Relaxed surfaces of RbCu3Te2 (P-3m1)

Miller indices refer to the conventional cell with roughly a = 5.4 Å, c = 8.2 Å. A slab's termination, or an adsorbate's site, needn't be the most stable one. Unless it was free, the lattice is the bulk crystal's, which may come from another functional.

A (0001) slab (12 Cu, 4 Rb and 8 Te atoms), relaxed in r2SCAN:
24
Lattice="5.2946 0 0 0 9.1706 0 0 0 31.5844" pbc="T T F"
Rb 0 9.081 8.962
Te 0 5.752 9.912
Te 2.647 1.902 10.009
Cu 2.647 0.084 11.722
Cu 1.34 6.806 11.707
Cu 3.954 6.806 11.707
Cu 1.326 2.339 12.055
Cu 3.969 2.339 12.055
Cu 0 4.564 12.075
Te 2.647 7.682 13.624
Te 0 3.028 14.029
Rb 2.647 4.731 15.824
Rb 0 9.025 15.761
Te 2.647 1.557 17.556
Te 0 6.074 17.96
Cu 2.647 0.021 19.51
Cu 1.322 2.246 19.529
Cu 3.973 2.246 19.529
Cu 0 4.501 19.863
Cu 1.307 6.95 19.877
Cu 3.987 6.95 19.877
Te 0 2.683 21.575
Te 2.647 8.004 21.672
Rb 2.647 4.675 22.622

A (0001) slab (6 Cu, 2 Rb and 4 Te atoms), relaxed in r2SCAN with the first 6 atoms held:
12
Lattice="5.2946 0 0 -2.6473 4.5853 0 0 0 29.6094" pbc="T T F"
Cu 2.647 0 11.871
Cu -1.324 2.293 11.871
Cu 1.324 2.293 11.871
Te 0 3.057 13.817
Rb 0 0 15.792
Te 2.647 1.528 17.767
Rb 0 0 8.123
Te 2.647 1.528 9.9
Cu 2.647 0.01 19.748
Cu 1.333 2.287 19.748
Cu 3.962 2.287 19.748
Te 0 3.057 21.656

A (01-11) slab (24 Cu, 8 Rb and 16 Te atoms), relaxed in r2SCAN:
48
Lattice="9.4622 0 0 2.9626 10.1664 0 0 0 31.7333" pbc="T T F"
Te 3.026 2.134 8.337
Te 4.386 6.733 8.346
Cu 3.927 4.366 9.115
Rb 6.102 0.955 9.809
Rb 7.568 6.089 9.917
Cu 1.745 0.905 10.053
Cu 3.963 8.462 10.057
Cu 1.946 3.402 10.195
Cu 2.793 6.25 10.204
Te 9.393 0.013 11.498
Cu 3.679 4.427 11.756
Te 10.695 5.16 11.781
Cu 5.251 9.513 11.986
Te 6.035 3.704 12.166
Te 7.635 8.858 12.265
Cu 4.384 2.855 13.808
Cu 5.181 5.369 13.779
Cu 3.752 0.309 13.905
Rb 9.103 2.786 13.912
Cu 6.023 7.892 13.874
Rb 10.69 7.989 13.96
Te 2.816 1.956 15.501
Te 4.356 6.985 15.455
Cu 6.682 6.25 15.843
Cu 5.169 1.326 15.89
Te 9.035 5.62 16.233
Te 7.494 0.592 16.278
Rb 2.748 4.79 17.821
Cu 8.099 7.267 17.829
Rb 4.123 9.754 17.774
Cu 7.466 4.721 17.926
Cu 8.79 9.851 17.859
Cu 6.669 2.207 17.954
Te 7.179 8.884 19.469
Te 5.816 3.872 19.567
Cu 9.562 8.23 19.747
Te 1.156 2.416 19.953
Cu 8.172 3.149 19.977
Te 2.457 7.564 20.235
Cu 9.058 1.327 21.53
Cu 9.905 4.175 21.539
Cu 10.105 6.671 21.68
Cu 10.85 9.281 21.676
Rb 4.283 1.487 21.816
Rb 5.748 6.621 21.924
Cu 7.924 3.21 22.618
Te 7.464 0.843 23.387
Te 8.824 5.443 23.396

A (10-12) slab (30 Cu, 10 Rb and 20 Te atoms), relaxed in r2SCAN with the first 28 atoms held:
60
Lattice="10.5893 0 0 0 12.0665 0 0 0 30.8003" pbc="T T F"
Cu 1.324 6.839 12.42
Cu 3.971 6.839 12.42
Cu 6.618 6.839 12.42
Cu 9.266 6.839 12.42
Te 0 8.685 13.402
Te 5.295 8.685 13.402
Cu 2.647 5.097 13.91
Cu 7.942 5.097 13.91
Rb 2.647 11.13 13.91
Rb 7.942 11.13 13.91
Te 0 1.509 14.418
Te 5.295 1.509 14.418
Cu 1.324 3.354 15.4
Cu 3.971 3.354 15.4
Cu 6.618 3.354 15.4
Cu 9.266 3.354 15.4
Te 2.647 5.2 16.383
Te 7.942 5.2 16.383
Cu 0 1.612 16.89
Cu 5.295 1.612 16.89
Rb 0 7.645 16.89
Rb 5.295 7.645 16.89
Te 2.647 10.09 17.398
Te 7.942 10.09 17.398
Cu 1.324 11.936 18.38
Cu 3.971 11.936 18.38
Cu 6.618 11.936 18.38
Cu 9.266 11.936 18.38
Rb 2.648 5.964 8.09
Te 0.22 8.655 8.446
Te 5.074 8.657 8.446
Cu 2.647 9.215 8.838
Cu 6.622 10.26 9.601
Cu 9.26 10.258 9.6
Cu 1.067 10.695 9.866
Cu 4.226 10.695 9.866
Te 7.943 0.079 10.37
Te 2.646 0.383 10.476
Cu 0.084 8.572 10.932
Cu 5.21 8.573 10.932
Rb 5.394 2.54 11.03
Rb 10.489 2.541 11.025
Te 2.647 4.966 11.446
Te 7.942 5.041 11.401
Te 0.001 1.743 19.354
Te 5.294 1.668 19.399
Rb 2.747 4.168 19.776
Rb 7.843 4.169 19.771
Cu 2.563 10.203 19.869
Cu 8.027 10.202 19.868
Te 0.001 6.326 20.325
Te 5.294 6.63 20.431
Cu 1.58 8.081 20.935
Cu 9.011 8.08 20.934
Cu 3.976 8.517 21.2
Cu 6.614 8.516 21.199
Cu 0.001 9.56 21.962
Te 2.428 10.12 22.355
Te 8.162 10.119 22.354
Rb -0.001 0.745 22.71
